Relaxed structures: Y3Sc3Zn2N2

In Y3Sc3Zn2N2, every Sc atom was replaced by Mn, Ni, Ga or Lu. Each began in the structure of Y3Sc3Zn2N2, and the atoms and the lattice relaxed within its symmetry.

Y3Sc3Zn2N2 (R-3m), unstable to distortion according to a learned potential, relaxed in r2SCAN:
{"group": "R-3m", "cell": {"a": 6.478, "c": 31.745}, "sites": [["N", "3a", 0, 0, 0], ["N", "3b", 0, 0, 0.5], ["N", "6c", 0, 0, 0.2423], ["Sc", "18h", 0.0002, 0.5001, 0.8721], ["Y", "18h", 0.0004, 0.5002, 0.6221], ["Zn", "6c", 0, 0, 0.1268], ["Zn", "6c", 0, 0, 0.3785]]}

Y3Sc3Zn2N2 (R-3m), unstable to distortion according to a learned potential, relaxed in PBEsol:
{"group": "R-3m", "cell": {"a": 6.413, "c": 31.436}, "sites": [["N", "3a", 0, 0, 0], ["N", "3b", 0, 0, 0.5], ["N", "6c", 0, 0, 0.2581], ["Sc", "18h", 0.0001, 0.5, 0.6277], ["Y", "18h", 0, 0.5, 0.1222], ["Zn", "6c", 0, 0, 0.121], ["Zn", "6c", 0, 0, 0.3729]]}

Y3Sc3Zn2N2 (R-3m), unstable to distortion according to a learned potential, relaxed in HSE06:
{"group": "R-3m", "cell": {"a": 6.491, "c": 31.764}, "sites": [["N", "3a", 0, 0, 0], ["N", "3b", 0, 0, 0.5], ["N", "6c", 0, 0, 0.2577], ["Sc", "18h", 0.0003, 0.5002, 0.3722], ["Y", "18h", 0.0005, 0.5002, 0.1222], ["Zn", "6c", 0, 0, 0.1218], ["Zn", "6c", 0, 0, 0.3733]]}

Y3Mn3Zn2N2 (R-3m), spin-polarized, unstable to distortion according to a learned potential, relaxed in PBEsol:
{"group": "R-3m", "cell": {"a": 6.237, "c": 28.335}, "sites": [["Mn", "18h", 0.0167, 0.5084, 0.1307], ["N", "3a", 0, 0, 0], ["N", "3b", 0, 0, 0.5], ["N", "6c", 0, 0, 0.2288], ["Y", "18h", 0.0018, 0.5009, 0.3836], ["Zn", "6c", 0, 0, 0.1339], ["Zn", "6c", 0, 0, 0.383]]}

Y3Mn3Zn2N2 (R-3m), spin-polarized, unstable to distortion according to a learned potential, relaxed in HSE06:
{"group": "R-3m", "cell": {"a": 6.384, "c": 30.15}, "sites": [["Mn", "18h", 0.0041, 0.502, 0.13], ["N", "3a", 0, 0, 0], ["N", "3b", 0, 0, 0.5], ["N", "6c", 0, 0, 0.2365], ["Y", "18h", 0.0009, 0.5004, 0.3803], ["Zn", "6c", 0, 0, 0.1289], ["Zn", "6c", 0, 0, 0.3775]]}

Y3Ni3Zn2N2 (R-3m), unstable to distortion according to a learned potential, relaxed in PBEsol:
{"group": "R-3m", "cell": {"a": 6.419, "c": 25.7}, "sites": [["N", "3a", 0, 0, 0], ["N", "3b", 0, 0, 0.5], ["N", "6c", 0, 0, 0.2235], ["Ni", "18h", 0.0389, 0.5195, 0.1296], ["Y", "18h", 0.001, 0.5005, 0.6108], ["Zn", "6c", 0, 0, 0.145], ["Zn", "6c", 0, 0, 0.3813]]}

Y3Ni3Zn2N2 (R-3m), unstable to distortion according to a learned potential, relaxed in HSE06:
{"group": "R-3m", "cell": {"a": 6.538, "c": 25.605}, "sites": [["N", "3a", 0, 0, 0], ["N", "3b", 0, 0, 0.5], ["N", "6c", 0, 0, 0.2255], ["Ni", "18h", 0.0381, 0.519, 0.1305], ["Y", "18h", 0.002, 0.501, 0.6102], ["Zn", "6c", 0, 0, 0.1465], ["Zn", "6c", 0, 0, 0.3819]]}

Y3Ga3Zn2N2 (R-3m), unstable to distortion according to a learned potential, relaxed in PBEsol:
{"group": "R-3m", "cell": {"a": 6.947, "c": 26.884}, "sites": [["Ga", "18h", 0.049, 0.5245, 0.6232], ["N", "3a", 0, 0, 0], ["N", "3b", 0, 0, 0.5], ["N", "6c", 0, 0, 0.1971], ["Y", "18h", 0.0093, 0.5046, 0.1129], ["Zn", "6c", 0, 0, 0.1236], ["Zn", "6c", 0, 0, 0.3511]]}

Y3Ga3Zn2N2 (R-3m), unstable to distortion according to a learned potential, relaxed in HSE06:
{"group": "R-3m", "cell": {"a": 7.039, "c": 27.162}, "sites": [["Ga", "18h", 0.0533, 0.5267, 0.6229], ["N", "3a", 0, 0, 0], ["N", "3b", 0, 0, 0.5], ["N", "6c", 0, 0, 0.1982], ["Y", "18h", 0.0071, 0.5036, 0.1128], ["Zn", "6c", 0, 0, 0.1246], ["Zn", "6c", 0, 0, 0.3509]]}

Y3Lu3Zn2N2 (R-3m), unstable to distortion according to a learned potential, relaxed in PBEsol:
{"group": "R-3m", "cell": {"a": 6.563, "c": 32.182}, "sites": [["Lu", "18h", 0.0003, 0.5001, 0.8741], ["N", "3a", 0, 0, 0], ["N", "3b", 0, 0, 0.5], ["N", "6c", 0, 0, 0.2468], ["Y", "18h", 0.0003, 0.5002, 0.6241], ["Zn", "6c", 0, 0, 0.1264], ["Zn", "6c", 0, 0, 0.377]]}

Y3Lu3Zn2N2 (R-3m), unstable to distortion according to a learned potential, relaxed in HSE06:
{"group": "R-3m", "cell": {"a": 6.665, "c": 32.649}, "sites": [["Lu", "18h", 0.0003, 0.5002, 0.3742], ["N", "3a", 0, 0, 0], ["N", "3b", 0, 0, 0.5], ["N", "6c", 0, 0, 0.2524], ["Y", "18h", 0.0004, 0.5002, 0.1242], ["Zn", "6c", 0, 0, 0.1241], ["Zn", "6c", 0, 0, 0.3743]]}

Y3Ga3Zn2N2 (R-3m), held on the lattice of Y3Sc3Zn2N2, relaxed in r2SCAN:
{"group": "R-3m", "cell": {"a": 6.479, "c": 31.746}, "sites": [["Ga", "18h", 0.0049, 0.5024, 0.1306], ["N", "3a", 0, 0, 0], ["N", "3b", 0, 0, 0.5], ["N", "6c", 0, 0, 0.3125], ["Y", "18h", 0.0086, 0.5043, 0.6156], ["Zn", "6c", 0, 0, 0.1338], ["Zn", "6c", 0, 0, 0.3787]]}

Y3Ga3Zn2N2 (R-3m), held on the lattice of Y3Sc3Zn2N2, relaxed in PBEsol:
{"group": "R-3m", "cell": {"a": 6.413, "c": 31.436}, "sites": [["Ga", "18h", 0.0025, 0.5013, 0.6296], ["N", "3a", 0, 0, 0], ["N", "3b", 0, 0, 0.5], ["N", "6c", 0, 0, 0.185], ["Y", "18h", 0.0081, 0.504, 0.1163], ["Zn", "6c", 0, 0, 0.1188], ["Zn", "6c", 0, 0, 0.3668]]}

Y3Ga3Zn2N2 (R-3m), held on the lattice of Y3Sc3Zn2N2, relaxed in HSE06:
{"group": "R-3m", "cell": {"a": 6.491, "c": 31.766}, "sites": [["Ga", "18h", 0.0068, 0.5034, 0.6298], ["N", "3a", 0, 0, 0], ["N", "3b", 0, 0, 0.5], ["N", "6c", 0, 0, 0.1881], ["Y", "18h", 0.0083, 0.5041, 0.1162], ["Zn", "6c", 0, 0, 0.1211], ["Zn", "6c", 0, 0, 0.367]]}
